Relaxed surfaces of Sr2Fe2O5 (Ima2)

Miller indices refer to the conventional cell with roughly a = 15.6 Å, b = 5.7 Å, c = 5.5 Å. A slab's termination, or an adsorbate's site, needn't be the most stable one. Unless it was free, the lattice is the bulk crystal's, which may come from another functional.

A (110) slab with O2H added as an adsorbate (32 Fe, 1 H, 82 O and 32 Sr atoms, net moment 1 μB), relaxed in r2SCAN with the first 38 atoms held:
147
Lattice="11.0534 0 0 0 16.47 0 0 0 26.0663" pbc="T T F"
O 8.714 5.925 6.776
O 0.542 14.141 6.792
O 2.825 5.906 6.881
O 5.52 14.149 6.885
Sr 0.37 6.832 7.022
Fe 8.269 7.682 6.99
Fe 0.05 15.892 6.987
Sr 3.116 15.009 7.067
Sr 7.781 15.067 7.119
Sr 5.061 6.791 7.169
O 9.651 0.268 7.715
O 6.851 8.538 7.815
O 9.66 8.596 7.791
O 1.402 0.359 7.88
O 4.027 0.51 8.047
O 6.835 0.49 7.977
O 1.389 8.681 7.964
Fe 8.11 4.743 8.106
O 4.212 8.781 8.062
Fe 10.864 12.993 8.107
O 8.402 2.933 8.231
Fe 2.513 4.675 8.166
Fe 5.301 12.891 8.163
O 2.736 2.867 8.316
O 5.699 11.109 8.294
O 11.034 11.173 8.255
Sr 5.515 2.491 8.437
O 6.23 4.971 8.446
Sr 2.681 10.703 8.424
O 8.984 13.23 8.428
Sr 11.002 2.513 8.451
O 0.658 4.895 8.504
Sr 8.325 10.78 8.455
O 3.451 13.094 8.537
Fe 8.256 1.127 9.011
Fe 0.012 9.332 9.027
Fe 2.751 1.108 9.088
Fe 5.527 9.367 9.086
O 3.496 5.369 9.619
O 6.281 13.614 9.609
O 8.967 5.363 9.662
O 0.669 13.579 9.683
Sr 2.713 7.701 9.931
Sr 5.49 15.932 9.922
Fe 5.32 5.425 10.049
Sr 8.226 7.654 10.015
Sr 10.964 15.891 9.995
Fe 10.801 5.433 10.065
Fe 2.51 13.653 10.067
Fe 8.102 13.678 10.054
O 1.391 1.502 10.328
O 0.157 7.188 10.34
O 5.663 7.189 10.323
O 6.87 9.793 10.346
O 2.919 15.405 10.311
O 8.427 15.45 10.297
O 9.672 1.584 10.388
O 4.2 9.821 10.421
O 9.652 9.762 10.389
O 4.068 1.582 10.456
O 6.883 1.585 10.472
O 1.378 9.863 10.492
O 5.589 3.966 11.148
Sr 8.257 3.602 11.233
O 0.045 3.982 11.192
Sr 5.545 11.886 11.246
O 2.844 12.24 11.224
O 8.374 12.219 11.177
Sr 2.711 3.614 11.251
Sr 11.023 11.844 11.29
Fe 5.494 1.995 11.795
Fe 11.029 2.011 11.788
Fe 8.347 10.236 11.789
Fe 2.742 10.286 11.788
Sr 2.739 0.4 12.318
Sr 8.236 0.404 12.318
Sr 5.504 8.668 12.321
O 0.016 0.039 12.374
O 8.294 8.299 12.4
Sr 0.015 8.623 12.356
O 5.566 0.075 12.485
O 2.851 8.35 12.492
O 3.017 5.231 13.032
O 1.368 2.391 13.093
O 9.564 2.435 13.145
O 8.447 5.193 13.113
O 9.695 10.636 13.129
O 6.843 10.679 13.14
O 5.799 13.469 13.077
O 4.131 2.466 13.189
O 6.916 2.53 13.234
O 1.415 10.715 13.205
O 4.215 10.772 13.229
O 0.195 13.39 13.247
Sr 5.43 4.659 13.471
Sr 10.971 4.609 13.614
Fe 2.602 6.873 13.611
Fe 8.021 6.882 13.575
Sr 8.279 12.838 13.648
Sr 2.7 12.886 13.562
Fe 10.807 15.122 13.569
Fe 5.291 15.094 13.655
O 6.176 6.949 13.959
O 3.421 15.169 14.009
O 8.973 15.172 13.998
O 0.772 6.882 14.081
Fe 8.245 2.939 14.486
Fe 5.557 11.166 14.472
Fe 2.754 2.848 14.586
Fe 0.049 11.115 14.585
Sr 5.523 1.546 15.125
Sr 10.983 1.63 15.132
O 8.964 7.393 15.143
Sr 2.805 9.718 15.068
Sr 8.33 9.844 15.136
O 0.599 15.665 15.187
O 8.223 1.182 15.317
O 3.451 7.256 15.305
O 5.439 9.374 15.327
O 6.167 15.543 15.288
O 2.853 1.122 15.416
O 1.302 3.644 15.443
O 0.134 9.373 15.352
O 4.306 12.2 15.448
O 9.533 3.636 15.459
Fe 5.33 7.532 15.543
Fe 10.818 7.58 15.541
O 6.869 11.779 15.476
O 9.722 11.903 15.513
Fe 2.457 15.802 15.496
Fe 8.046 15.823 15.527
O 6.94 3.789 15.58
O 4.094 3.836 15.749
O 1.547 11.947 15.863
Fe 5.552 4.712 16.408
Sr 2.162 5.444 16.536
Sr 10.72 13.737 16.518
Sr 8.647 5.501 16.647
Fe 3.011 12.723 16.673
O 6.1 6.403 16.837
O 2.638 14.528 16.829
O 11.004 6.4 16.9
Sr 6.192 13.575 16.879
O 8.471 14.671 16.859
O 4.159 12.68 18.249
H 3.678 14.525 18.232
O 4.384 14.05 18.739

A (110) slab (32 Fe, 80 O and 32 Sr atoms), relaxed in r2SCAN with the first 38 atoms held:
144
Lattice="11.0534 0 0 0 16.47 0 0 0 26.0663" pbc="T T F"
O 8.714 5.925 6.776
O 0.542 14.141 6.792
O 2.825 5.906 6.881
O 5.52 14.149 6.885
Sr 0.37 6.832 7.022
Fe 8.269 7.682 6.99
Fe 0.05 15.892 6.987
Sr 3.116 15.009 7.067
Sr 7.781 15.067 7.119
Sr 5.061 6.791 7.169
O 9.651 0.268 7.715
O 6.851 8.538 7.815
O 9.66 8.596 7.791
O 1.402 0.359 7.88
O 4.027 0.51 8.047
O 6.835 0.49 7.977
O 1.389 8.681 7.964
Fe 8.11 4.743 8.106
O 4.212 8.781 8.062
Fe 10.864 12.993 8.107
O 8.402 2.933 8.231
Fe 2.513 4.675 8.166
Fe 5.301 12.891 8.163
O 2.736 2.867 8.316
O 5.699 11.109 8.294
O 11.034 11.173 8.255
Sr 5.515 2.491 8.437
O 6.23 4.971 8.446
Sr 2.681 10.703 8.424
O 8.984 13.23 8.428
Sr 11.002 2.513 8.451
O 0.658 4.895 8.504
Sr 8.325 10.78 8.455
O 3.451 13.094 8.537
Fe 8.256 1.127 9.011
Fe 0.012 9.332 9.027
Fe 2.751 1.108 9.088
Fe 5.527 9.367 9.086
O 3.497 5.366 9.623
O 6.274 13.616 9.615
O 8.966 5.357 9.666
O 0.671 13.577 9.675
Sr 2.711 7.7 9.92
Sr 5.483 15.935 9.897
Fe 5.324 5.423 10.049
Sr 8.224 7.651 10.008
Sr 10.977 15.883 10.039
Fe 10.8 5.432 10.065
Fe 2.508 13.65 10.063
Fe 8.098 13.67 10.053
O 1.394 1.503 10.336
O 0.152 7.185 10.34
O 5.668 7.183 10.326
O 6.866 9.788 10.348
O 2.909 15.405 10.312
O 4.072 1.599 10.441
O 9.683 1.571 10.402
O 4.204 9.811 10.418
O 9.645 9.754 10.383
O 8.449 15.426 10.352
O 6.906 1.592 10.469
O 1.374 9.85 10.49
Sr 8.269 3.601 11.247
O 0.048 3.986 11.2
O 5.602 3.969 11.153
Sr 5.528 11.87 11.242
O 2.843 12.214 11.193
O 8.348 12.204 11.167
Sr 2.721 3.624 11.26
Sr 11.012 11.829 11.266
Fe 5.508 1.994 11.781
Fe 11.037 2.025 11.795
Fe 8.339 10.224 11.785
Fe 2.73 10.264 11.801
Sr 2.742 0.42 12.317
Sr 5.499 8.659 12.324
O 5.572 0.065 12.385
Sr 8.262 0.389 12.35
O 8.279 8.287 12.394
Sr 0.007 8.62 12.355
O 0.036 0.061 12.455
O 2.847 8.328 12.464
O 1.387 2.413 13.096
O 2.996 5.214 13.094
O 8.461 5.179 13.15
O 9.678 10.628 13.115
O 0.207 13.435 13.12
O 5.727 13.43 13.128
O 9.582 2.434 13.152
O 4.155 2.463 13.183
O 6.935 2.51 13.247
O 1.396 10.703 13.203
O 6.817 10.684 13.151
O 4.186 10.757 13.234
Sr 5.44 4.653 13.474
Sr 2.672 12.893 13.502
Sr 10.999 4.606 13.63
Fe 2.604 6.887 13.621
Fe 8.026 6.878 13.58
Sr 8.236 12.846 13.611
Fe 5.269 15.12 13.555
Fe 10.892 15.12 13.645
O 3.423 15.168 13.942
O 6.179 6.934 13.958
O 0.774 6.9 14.098
O 9.065 15.147 14.137
Fe 8.273 2.943 14.495
Fe 5.517 11.156 14.489
Fe 2.768 2.846 14.584
Fe 0.014 11.125 14.596
Sr 5.529 1.593 15.146
Sr 11.028 1.582 15.12
O 8.968 7.416 15.141
Sr 2.788 9.778 15.133
Sr 8.256 9.856 15.133
O 6.174 15.633 15.144
O 8.254 1.201 15.349
O 3.453 7.293 15.311
O 5.505 9.356 15.33
O 0.725 15.549 15.31
O 2.895 1.102 15.385
O 0.145 9.403 15.399
O 1.316 3.61 15.469
O 9.566 3.621 15.469
Fe 5.337 7.526 15.543
O 6.798 11.857 15.47
O 9.604 11.889 15.461
O 6.96 3.804 15.585
Fe 10.818 7.609 15.554
O 4.195 11.978 15.595
Fe 2.613 15.751 15.553
Fe 8.02 15.858 15.556
O 4.113 3.838 15.753
O 1.344 12.099 15.759
Fe 5.566 4.721 16.416
Fe 2.82 12.926 16.43
Sr 2.166 5.451 16.51
Sr 10.446 13.726 16.508
Sr 8.664 5.505 16.628
Sr 5.901 13.73 16.636
O 6.111 6.411 16.848
O 3.379 14.614 16.845
O 11.011 6.411 16.901
O 8.234 14.692 16.925
